Relaxed point defects in Cu2HgSiTe2S2 (C2)

Each is one defect in a periodic cell, named by the atoms that it adds and removes. Nearby atoms may have rearranged, and its site needn't be the most stable one. Unless it was free, the lattice is the bulk crystal's, which may come from another functional.

One interstitial Ni atom (Cu12Hg6NiS12Si6Te12, charge +3, atomic moments summing to 0.9 μB), loosely relaxed in r2SCAN:
49
Lattice="3.6 -8.7241 5.2199 3.6 8.7241 5.2199 -5.1102 0 10.4183" pbc="T T T"
S 0.441 1.24 2.1
Cu 1.293 2.838 3.523
Cu 1.3 -2.942 3.647
Te -0.462 -1.29 4.576
Ni 3.575 -7.97 5.197
Te 1.497 1.661 5.889
Te 1.358 -4.089 6.004
Cu -0.236 -0.033 6.841
S -2.02 1.342 7.236
S 4.101 -1.558 7.289
S 4.135 4.258 7.328
Si 2.29 -2.606 7.848
Si 2.33 3.138 7.782
Si 2.254 -8.557 7.932
S 0.544 4.254 8.279
S 0.477 -1.546 8.385
Cu 4.878 -0.031 8.813
Cu -1.216 2.826 8.769
Cu -1.248 -3 8.877
Te 3.166 -4.155 9.648
Te -3.091 -1.212 9.712
Te 3.16 1.689 9.698
Hg 1.04 -5.757 10.398
Hg 1.031 0.08 10.398
Hg 1.046 5.718 10.405
Te 5.175 -1.218 11.118
Te -1.091 1.688 11.132
Te -1.083 -4.162 11.179
Cu 3.315 -2.991 11.954
Cu -2.806 -0.032 12.027
Cu 3.295 2.825 12.065
S 1.594 -1.527 12.429
S 1.532 4.253 12.539
Si -0.166 -8.556 12.893
Si -0.206 -2.602 12.969
Si -0.252 3.138 13.038
S -2.026 -1.569 13.535
S -2.062 4.252 13.495
S 4.095 1.327 13.587
Cu 2.307 -0.042 14.002
Te 0.729 -4.077 14.824
Te 0.584 1.666 14.939
Hg -1.513 -5.358 15.598
Hg -1.514 -0.007 15.614
Hg -1.505 5.634 15.614
Te 2.546 -1.293 16.262
Cu 0.775 -2.934 17.194
Cu 0.78 2.845 17.31
S 1.633 1.234 18.712

One interstitial Ni atom (Cu24Hg12NiS24Si12Te24), relaxed in r2SCAN:
97
Lattice="-12.3101 5.816 -0.0215 1.0449 8.7241 10.429 -1.0449 8.7241 -10.429" pbc="T T T"
Cu -4.895 11.583 -8.856
Cu -11.173 14.405 -8.849
S -6.665 12.955 -8.312
S -12.837 15.899 -8.343
Si -2.322 8.987 -7.816
Si -8.468 11.871 -7.806
S -4.12 10.077 -7.312
S -10.272 12.965 -7.315
Cu -5.909 8.703 -6.795
Cu -12.059 11.585 -6.808
Te -1.482 7.501 -5.942
Te -7.642 10.409 -5.897
Hg -3.574 5.818 -5.202
Hg -9.747 8.731 -5.196
Hg -3.615 11.629 -5.212
Hg -9.728 14.545 -5.225
Te -5.685 7.483 -4.498
Te -11.852 10.407 -4.495
Te -5.719 13.298 -4.466
Te -11.857 16.208 -4.497
Cu -7.465 17.431 -3.714
Cu -1.299 8.69 -3.626
Cu -1.299 14.542 -3.644
Cu -7.441 11.566 -3.529
S -3.082 15.933 -3.156
S -3.077 4.258 -3.119
S -9.233 7.189 -3.104
S -3.08 10.064 -3.112
S -9.227 12.978 -3.117
S -9.239 18.807 -3.144
Si -4.856 8.939 -2.6
Si -11.027 11.889 -2.611
Si -4.878 14.844 -2.645
Si -11.041 17.72 -2.636
S -6.688 15.924 -2.151
S -0.521 7.162 -2.095
S -0.537 12.997 -2.125
S -6.633 10.007 -2.003
Cu -2.281 5.756 -1.573
Cu -2.302 11.595 -1.593
Cu -8.465 14.538 -1.626
Cu -8.442 8.68 -1.5
Te -3.992 13.392 -0.766
Te -10.218 16.241 -0.754
Te -4.058 7.434 -0.724
Te -10.192 10.423 -0.717
Hg -6.155 5.703 -0.02
Hg -12.286 8.715 -0.041
Hg -0.006 8.729 -0.013
Hg -0.027 14.521 -0.015
Hg -6.162 17.442 -0.039
Hg -6.099 11.912 0.118
Ni -6.666 9.447 0.46
Te -2.085 4.564 0.734
Te -8.279 7.358 0.688
Te -2.106 10.408 0.714
Te -8.332 13.414 0.738
Te -2.091 16.252 0.714
Te -8.244 19.126 0.725
Cu -3.884 8.688 1.531
Cu -10.014 11.631 1.589
Cu -3.856 14.57 1.572
Cu -10.015 17.435 1.553
S -11.807 13.004 2.085
S -5.649 15.925 2.09
S -11.792 18.812 2.067
S -5.536 10.09 2.23
Si -7.451 9.029 2.514
Si -1.281 6.07 2.607
Si -1.279 11.903 2.59
Si -7.463 14.862 2.609
S -3.094 7.152 3.085
S -9.271 10.07 3.089
S -3.043 13.052 3.084
S -9.256 15.953 3.128
Cu -11.03 8.681 3.635
Cu -11.026 14.537 3.611
Cu -4.869 5.769 3.65
Cu -4.832 11.763 3.653
Te -6.635 7.506 4.41
Te -0.466 4.588 4.496
Te -0.472 10.421 4.478
Te -6.657 13.358 4.483
Hg -2.579 8.721 5.146
Hg -8.726 11.604 5.168
Te -4.653 10.422 5.894
Te -10.803 13.326 5.912
Cu -0.252 11.608 6.786
Cu -6.411 14.541 6.795
Si -3.834 11.882 7.793
Si -9.982 14.803 7.799
S 0.529 10.084 8.318
S -5.644 12.963 8.278
Cu -1.26 8.711 8.823
Cu -7.412 11.579 8.838
Te -3.013 10.408 9.684
Te -9.179 13.285 9.669

One interstitial Fe atom (Cu12FeHg6S12Si6Te12, charge +2, atomic moments summing to 3.8 μB), loosely relaxed in r2SCAN:
49
Lattice="3.6 -8.7241 5.2199 3.6 8.7241 5.2199 -5.1102 0 10.4183" pbc="T T T"
S 0.466 1.301 2.154
Cu 1.313 -2.924 3.638
Cu 1.302 2.887 3.612
Te -0.471 -1.281 4.53
Te 1.493 1.662 5.915
Te 1.399 -4.076 5.985
Cu -0.256 -0.045 6.797
S 4.106 -1.538 7.31
S -2.016 1.358 7.268
S 4.132 4.251 7.357
Si 2.296 -2.598 7.845
Si 2.324 3.135 7.804
Si 2.251 -8.519 7.925
S 0.538 4.247 8.293
S 0.483 -1.534 8.361
Cu -1.235 2.858 8.804
Cu -1.203 -3.021 8.85
Cu 4.92 -0.035 8.858
Te 3.15 -4.137 9.666
Te -3.075 -1.248 9.676
Te 3.16 1.68 9.707
Hg 1.039 -5.784 10.407
Hg 1.036 0.042 10.404
Hg 1.042 5.723 10.409
Te -1.082 1.679 11.119
Te -1.073 -4.141 11.16
Te 5.158 -1.254 11.152
Cu 3.267 -3.024 11.978
Cu -2.845 -0.035 11.974
Cu 3.315 2.854 12.025
S 1.591 -1.527 12.46
S 1.541 4.247 12.529
Si -0.169 -8.52 12.896
Si -0.216 -2.597 12.977
Si -0.247 3.138 13.018
S -2.03 -1.543 13.515
S -2.056 4.251 13.467
S 4.092 1.352 13.559
Cu 2.327 -0.043 14.03
Te 0.682 -4.072 14.84
Te 0.584 1.663 14.909
Fe -1.519 -8.15 15.623
Hg -1.517 -5.412 15.608
Hg -1.517 -0.004 15.618
Hg -1.511 5.559 15.619
Te 2.554 -1.284 16.295
Cu 0.761 -2.922 17.189
Cu 0.77 2.88 17.217
S 1.61 1.294 18.67

One interstitial Fe atom (Cu12FeHg6S12Si6Te12, charge +4, atomic moments summing to 2.2 μB), loosely relaxed in r2SCAN:
49
Lattice="3.6 -8.7241 5.2199 3.6 8.7241 5.2199 -5.1102 0 10.4183" pbc="T T T"
S 0.48 1.291 2.175
Cu 1.316 2.886 3.618
Cu 1.332 -2.948 3.656
Te -0.44 -1.282 4.564
Te 1.49 1.661 5.925
Te 1.386 -4.102 6.013
Cu -0.245 -0.045 6.842
S 4.109 -1.544 7.306
S -2.02 1.346 7.26
S 4.13 4.246 7.364
Si 2.326 3.129 7.83
Si 2.269 -8.535 7.948
Si 2.307 -2.611 7.864
S 0.538 4.243 8.316
S 0.501 -1.538 8.39
Cu -1.175 -3.025 8.846
Cu -1.217 2.829 8.8
Cu 4.92 -0.053 8.853
Te 3.167 -4.127 9.7
Te -3.054 -1.251 9.696
Te 3.177 1.671 9.723
Hg 1.051 -5.749 10.427
Hg 1.04 0.071 10.421
Hg 1.051 5.734 10.426
Te -1.092 1.668 11.144
Te -1.07 -4.133 11.169
Te 5.156 -1.25 11.171
Cu 3.263 -3.016 12.025
Cu -2.838 -0.057 12.019
Cu 3.306 2.824 12.073
S 1.589 -1.525 12.469
S 1.554 4.245 12.543
Si -0.169 -8.535 12.917
Si -0.211 -2.607 12.996
Si -0.233 3.128 13.03
S -2.037 4.245 13.503
S -2.019 -1.552 13.557
S 4.114 1.339 13.609
Cu 2.333 -0.045 14.029
Te 0.713 -4.089 14.851
Te 0.605 1.665 14.941
Fe -1.507 -8.141 15.64
Hg -1.505 -5.402 15.627
Hg -1.508 0.015 15.634
Hg -1.499 5.584 15.641
Te 2.536 -1.289 16.305
Cu 0.756 -2.945 17.221
Cu 0.776 2.885 17.256
S 1.613 1.284 18.69

One interstitial Fe atom (Cu12FeHg6S12Si6Te12, atomic moments summing to 2.2 μB), loosely relaxed in r2SCAN:
49
Lattice="3.6 -8.7241 5.2199 3.6 8.7241 5.2199 -5.1102 0 10.4183" pbc="T T T"
S 0.485 1.243 2.08
Cu 1.251 2.813 3.583
Cu 1.326 -2.895 3.709
Te -0.472 -1.25 4.546
Hg 3.616 -0.014 5.268
Te 1.501 1.666 5.948
Te 1.477 -4.129 5.99
Cu -0.25 -0.032 6.831
S 4.1 -1.566 7.369
S -2.02 1.331 7.387
S 4.058 4.318 7.424
Si 2.301 -8.534 7.874
Si 2.3 -2.652 7.854
Si 2.295 3.155 7.853
S 0.52 4.277 8.329
S 0.501 -1.564 8.363
Cu -1.157 -3.072 8.847
Cu -1.259 2.912 8.84
Cu 4.9 -0.019 8.887
Te 3.138 -4.171 9.703
Te 3.117 1.666 9.735
Te -2.97 -1.37 9.794
Hg 1.011 -0.002 10.448
Hg 1.086 -5.916 10.499
Hg 1.008 5.794 10.462
Te 5.179 -1.274 11.137
Te -1.105 1.663 11.127
Te -0.973 -4.138 11.191
Cu 3.34 -2.951 11.974
Cu -2.809 -0.091 12.004
Cu 3.349 2.836 12.039
S 1.622 -1.498 12.527
S 1.553 4.211 12.536
Si -0.174 -2.59 13.046
Si -0.248 3.114 13.014
Si -0.275 -8.405 13.155
S -2.076 4.184 13.49
S -1.993 -1.548 13.587
S 4.122 1.314 13.571
Cu 2.356 -0.057 14.16
Te 0.696 -4.005 14.916
Te 0.576 1.687 14.927
Fe -1.363 -8.156 15.157
Hg -1.476 -5.597 15.503
Hg -1.436 5.57 15.587
Te 2.588 -1.23 16.478
Cu 0.68 3.083 17.108
Cu 0.795 -2.901 17.277
S 1.386 1.384 18.469

One interstitial Fe atom (Cu12FeHg6S12Si6Te12, charge -2, atomic moments summing to 3.5 μB), loosely relaxed in r2SCAN:
49
Lattice="3.6 -8.7241 5.2199 3.6 8.7241 5.2199 -5.1102 0 10.4183" pbc="T T T"
S 0.623 1.295 2.536
Cu 1.41 -2.902 3.829
Cu 1.351 3.002 3.818
Te -0.457 -1.296 4.607
Te 1.665 -4.232 6.018
Te 1.552 1.715 6.064
Cu -0.24 -0.003 6.819
S 4.06 -1.579 7.31
S -2.028 1.362 7.34
S 4.065 4.335 7.57
Si 2.292 -2.689 7.83
Si 2.375 -8.411 8.03
Si 2.322 3.181 7.968
S 0.488 -1.594 8.318
S 0.491 4.273 8.321
Cu -1.235 -3.027 8.843
Cu 4.7 -0.035 8.818
Cu -1.306 2.941 8.85
Te 3.194 -4.026 9.788
Te -2.964 -1.267 9.775
Te 3.091 1.664 9.824
Hg 0.982 -0.063 10.403
Hg 1.068 5.724 10.435
Hg 1.117 -5.753 10.527
Te -1.098 1.633 11.09
Te -1.034 -4.089 11.194
Te 5.23 -1.059 11.246
Cu 3.406 -2.817 12.052
Cu -2.868 -0.051 12.056
Cu 3.437 2.891 12.093
S 1.599 4.212 12.52
S 1.607 -1.469 12.551
Si -0.282 -8.433 12.912
Si -0.248 3.138 12.91
Si -0.177 -2.591 13.067
S -2.053 4.209 13.33
S -1.983 -1.52 13.59
S 4.15 1.398 13.686
Cu 2.336 0.028 14.135
Te 0.553 -4.069 14.889
Te 0.552 1.783 14.865
Hg -1.382 -6.217 15.53
Hg -1.476 0.036 15.644
Hg -1.499 5.567 15.601
Te 2.618 -1.329 16.306
Cu 0.743 -2.888 17.159
Cu 0.647 3.117 17.172
S 1.244 1.13 18.062
Fe 2.028 0.091 19.939

One interstitial Fe atom (Cu12FeHg6S12Si6Te12, charge -4, atomic moments summing to 2.1 μB), loosely relaxed in r2SCAN:
49
Lattice="3.6 -8.7241 5.2199 3.6 8.7241 5.2199 -5.1102 0 10.4183" pbc="T T T"
S 0.421 1.152 2.192
Cu 1.27 -2.823 3.592
Cu 0.769 2.877 3.589
Te -0.747 -1.503 4.468
Te 1.689 -4.057 5.824
Te 1.41 1.67 5.795
Cu -0.368 -0.05 6.559
S -2.154 1.348 7.064
S 3.931 -1.296 7.297
S 4.093 4.152 7.441
Si 2.22 -2.514 7.735
Si 2.251 3.097 7.724
S 0.432 4.133 7.996
S 0.551 -1.296 8.247
Cu -1.243 2.679 8.629
Cu -1.102 -2.612 9.005
Cu 4.932 -0.024 8.974
Te 2.743 -4.066 9.652
Te -3.042 -1.097 9.662
Te 3.079 1.649 9.678
Hg 0.671 -5.884 10.249
Hg 0.909 0.13 10.603
Hg 1.166 4.993 10.736
Te 5.411 -1.548 10.998
Te -1.15 1.859 11.079
Te -1.132 -3.979 11.388
Cu 3.57 2.912 11.803
Fe -1.13 4.375 11.815
Cu 3.367 -2.842 11.851
Cu -2.801 0.061 11.953
S 1.595 -1.524 12.542
Si -0.296 -8.449 12.986
Si 5.873 -0.045 12.955
Si -0.203 -2.554 13.172
S 4.15 1.167 13.309
S -2.783 4.298 13.295
S 2.418 4.028 13.387
S -2.039 -1.441 13.53
Si 0.266 3.841 13.483
Cu 2.417 -0.108 14.141
Te 0.821 -4.142 14.864
Te 0.683 1.646 14.912
Hg -0.957 5.116 15.304
Hg -1.524 0.202 15.497
Hg -1.237 -5.852 15.789
Te 2.598 -1.332 16.424
Cu 0.778 2.788 17.246
Cu 0.582 -2.567 17.378
S 1.569 1.384 18.822

One interstitial Fe atom (Cu12FeHg6S12Si6Te12, charge -3, atomic moments summing to 2.9 μB), loosely relaxed in r2SCAN:
49
Lattice="3.6 -8.7241 5.2199 3.6 8.7241 5.2199 -5.1102 0 10.4183" pbc="T T T"
S 0.426 1.192 2.122
Cu 1.256 -2.841 3.607
Cu 0.796 2.855 3.581
Te -0.718 -1.467 4.476
Te 1.662 -4.073 5.841
Te 1.404 1.679 5.808
Cu -0.355 -0.045 6.583
S -2.143 1.349 7.074
S 3.935 -1.306 7.299
S 4.108 4.151 7.441
Si 2.261 3.106 7.729
Si 2.246 -2.531 7.767
S 0.454 4.153 8.057
S 0.563 -1.322 8.247
Cu -1.222 2.679 8.646
Cu -1.085 -2.636 8.988
Cu 4.939 -0.051 8.976
Te 2.791 -4.085 9.672
Te -2.999 -1.084 9.669
Te 3.092 1.632 9.662
Hg 0.707 -5.889 10.243
Hg 0.951 0.121 10.602
Hg 1.084 5.129 10.754
Te 5.415 -1.552 11.003
Te -1.14 1.83 11.103
Te -1.141 -4.006 11.343
Cu 3.59 2.859 11.807
Fe -1.175 4.399 11.817
Cu 3.385 -2.863 11.877
Cu -2.794 0.058 11.975
S 1.587 -1.549 12.547
Si 5.885 -0.032 12.936
Si -0.275 -8.456 12.995
Si -0.23 -2.573 13.137
S 4.158 1.165 13.326
S 2.407 4.028 13.323
S -2.757 4.301 13.341
S -2.059 -1.468 13.531
Si 0.265 3.878 13.526
Cu 2.395 -0.085 14.096
Te 0.745 -4.185 14.84
Te 0.676 1.67 14.891
Hg -0.893 5.18 15.349
Hg -1.54 0.199 15.482
Hg -1.359 -5.869 15.707
Te 2.512 -1.256 16.397
Cu 0.785 2.781 17.238
Cu 0.563 -2.594 17.372
S 1.571 1.377 18.831

One interstitial Fe atom (Cu12FeHg6S12Si6Te12, charge -1, atomic moments summing to 2.8 μB), loosely relaxed in r2SCAN:
49
Lattice="3.6 -8.7241 5.2199 3.6 8.7241 5.2199 -5.1102 0 10.4183" pbc="T T T"
S 0.583 1.312 2.464
Cu 1.421 -2.946 3.808
Cu 1.326 2.979 3.812
Te -0.422 -1.315 4.608
Te 1.694 -4.252 6.007
Te 1.54 1.671 6.039
Cu -0.262 -0.029 6.827
S -2.041 1.356 7.339
S 4.059 -1.58 7.357
S 4.049 4.36 7.477
Si 2.275 -2.688 7.832
Si 2.299 3.175 7.909
Si 2.395 -8.467 8.018
S 0.501 4.29 8.3
S 0.49 -1.576 8.36
Cu -1.316 2.958 8.802
Cu -1.203 -3.041 8.871
Cu 4.718 -0.015 8.861
Te 3.135 -4.073 9.782
Te -2.989 -1.31 9.818
Te 3.115 1.721 9.815
Hg 0.946 0.056 10.39
Hg 1.074 5.721 10.449
Hg 1.082 -5.823 10.46
Te -1.173 1.725 11.104
Te -1.003 -4.129 11.207
Te 5.26 -1.133 11.202
Cu 3.355 -2.827 12.013
Cu -2.898 -0.04 12.043
Cu 3.457 2.908 12.109
S 1.578 -1.435 12.491
S 1.597 4.218 12.546
Si -0.324 -8.408 12.889
Si -0.243 3.154 12.977
Si -0.174 -2.571 13.059
S -2.034 4.272 13.509
S -1.992 -1.52 13.577
S 4.149 1.331 13.64
Cu 2.334 -0.03 14.128
Te 0.609 -4.007 14.906
Te 0.568 1.753 14.891
Hg -1.267 -6.155 15.431
Hg -1.472 0.002 15.659
Hg -1.406 5.618 15.655
Te 2.587 -1.341 16.318
Cu 0.731 -2.909 17.247
Cu 0.66 3.113 17.187
S 1.217 1.125 18.079
Fe 2.078 0.114 19.969

One interstitial Fe atom (Cu12FeHg6S12Si6Te12, charge +1, atomic moments summing to 3 μB), loosely relaxed in r2SCAN:
49
Lattice="3.6 -8.7241 5.2199 3.6 8.7241 5.2199 -5.1102 0 10.4183" pbc="T T T"
S 0.461 1.285 2.181
Cu 1.318 -2.921 3.625
Cu 1.28 2.883 3.613
Te -0.468 -1.281 4.528
Fe 3.585 -8.026 5.197
Te 1.503 1.663 5.92
Te 1.405 -4.046 5.988
Cu -0.241 -0.045 6.794
S 4.109 -1.532 7.331
S -2.009 1.351 7.272
S 4.141 4.228 7.372
Si 2.293 -2.593 7.849
Si 2.332 3.124 7.821
Si 2.254 -8.529 7.924
S 0.541 4.237 8.296
S 0.483 -1.528 8.373
Cu -1.227 -3 8.845
Cu -1.26 2.878 8.803
Cu 4.941 -0.042 8.892
Te 3.137 -4.131 9.677
Te -3.087 -1.279 9.65
Te 3.181 1.672 9.722
Hg 1.041 -5.793 10.409
Hg 1.035 0.052 10.407
Hg 1.045 5.719 10.415
Te -1.055 -4.141 11.147
Te -1.107 1.669 11.103
Te 5.165 -1.288 11.172
Cu -2.871 -0.05 11.938
Cu 3.295 -2.999 11.983
Cu 3.334 2.863 12.026
S 1.592 -1.52 12.451
S 1.538 4.231 12.532
Si -0.173 -8.521 12.898
Si -0.215 -2.589 12.968
Si -0.257 3.122 13.002
S -2.034 -1.536 13.496
S -2.067 4.226 13.453
S 4.088 1.343 13.559
Cu 2.32 -0.047 14.038
Te 0.678 -4.028 14.835
Te 0.574 1.661 14.902
Hg -1.51 -5.426 15.613
Hg -1.519 -0.028 15.619
Hg -1.51 5.536 15.618
Te 2.558 -1.285 16.299
Cu 0.762 -2.913 17.207
Cu 0.787 2.88 17.204
S 1.614 1.287 18.636

One interstitial Fe atom (Cu12FeHg6S12Si6Te12, charge +3, atomic moments summing to 4.6 μB), loosely relaxed in r2SCAN:
49
Lattice="3.6 -8.7241 5.2199 3.6 8.7241 5.2199 -5.1102 0 10.4183" pbc="T T T"
S 0.469 1.289 2.153
Cu 1.291 2.891 3.599
Cu 1.316 -2.931 3.656
Te -0.446 -1.268 4.561
Te 1.492 1.669 5.903
Te 1.381 -4.087 6.003
Cu -0.244 -0.017 6.827
S 4.098 -1.539 7.297
S -2.026 1.358 7.253
S 4.125 4.26 7.36
Si 2.323 3.13 7.808
Si 2.26 -8.526 7.941
Si 2.293 -2.596 7.851
S 0.543 4.252 8.302
S 0.473 -1.535 8.361
Cu -1.202 -3.029 8.843
Cu 4.925 -0.042 8.846
Cu -1.217 2.841 8.79
Te 3.153 -4.122 9.666
Te -3.076 -1.247 9.665
Te 3.168 1.67 9.708
Hg 1.039 -5.763 10.402
Hg 1.035 0.043 10.398
Hg 1.045 5.744 10.407
Te -1.086 1.668 11.116
Te -1.075 -4.139 11.16
Te 5.168 -1.252 11.157
Cu 3.266 -3.021 11.99
Cu -2.849 -0.046 11.978
Cu 3.295 2.839 12.046
S 1.594 -1.52 12.456
S 1.533 4.25 12.519
Si -0.176 -8.522 12.884
Si -0.212 -2.6 12.969
Si -0.246 3.129 13.01
S -2.025 -1.549 13.523
S -2.057 4.243 13.458
S 4.099 1.342 13.572
Cu 2.312 -0.023 14.016
Te 0.703 -4.083 14.833
Te 0.586 1.681 14.929
Fe -1.518 -8.167 15.619
Hg -1.52 -5.419 15.601
Hg -1.517 0.007 15.609
Hg -1.503 5.53 15.607
Te 2.534 -1.272 16.273
Cu 0.761 -2.916 17.185
Cu 0.773 2.899 17.241
S 1.608 1.29 18.668
